Relaxed surfaces of BaAgZn (P-6m2)

Miller indices refer to the conventional cell with roughly a = 4.8 Å, c = 4.5 Å. A slab's termination, or an adsorbate's site, needn't be the most stable one. Unless it was free, the lattice is the bulk crystal's, which may come from another functional.

A (10-11) slab with OH added as an adsorbate (Ag6Ba6HOZn6), relaxed in RPBE with the first 10 atoms held:
20
Lattice="2.4191 6.2595 0 -7.2572 6.2595 0 0 0 23.0633" pbc="T T F"
Ag -4.838 7.047 6.879
Ag 0 7.047 6.879
Ba 0 3.47 7.268
Ba -2.419 9.729 7.268
Zn -2.419 6.157 7.714
Zn -4.838 12.417 7.714
Ag -2.419 4.247 9.763
Ag -4.838 10.507 9.763
Ba -4.838 6.91 10.282
Ba 0 6.91 10.282
Zn -2.409 9.539 10.77
Zn -0.013 3.372 10.887
Ag -2.403 7.553 12.785
Ag -0.018 1.438 12.895
Ba -4.675 10.303 13.421
Ba -2.595 4.034 13.459
Zn 0.009 6.584 13.662
Zn -4.839 6.895 13.861
O -4.852 4.838 14.689
H -4.873 4.943 15.656

A (10-11) slab with OH added as an adsorbate (Ag6Ba6HOZn6), relaxed in RPBE with the first 10 atoms held:
20
Lattice="2.4191 6.2595 0 -7.2572 6.2595 0 0 0 23.0633" pbc="T T F"
Zn -4.838 6.788 6.844
Zn 0 6.788 6.844
Ba -2.419 4.134 7.254
Ba -4.838 10.394 7.254
Ag 0 1.489 7.661
Ag -2.419 7.749 7.661
Zn 0 3.313 9.763
Zn -2.419 9.572 9.763
Ba -4.838 6.91 10.282
Ba 0 6.91 10.282
Ag -2.412 4.195 10.846
Ag -4.836 10.515 10.759
Zn -0.015 0.067 12.701
Zn -2.366 6.123 12.83
Ba -2.662 9.711 13.542
Ba 0.25 3.549 13.556
Ag -4.808 6.871 13.636
Ag 0.002 7.173 13.651
O -4.825 10.189 14.804
H -4.803 10.914 15.451
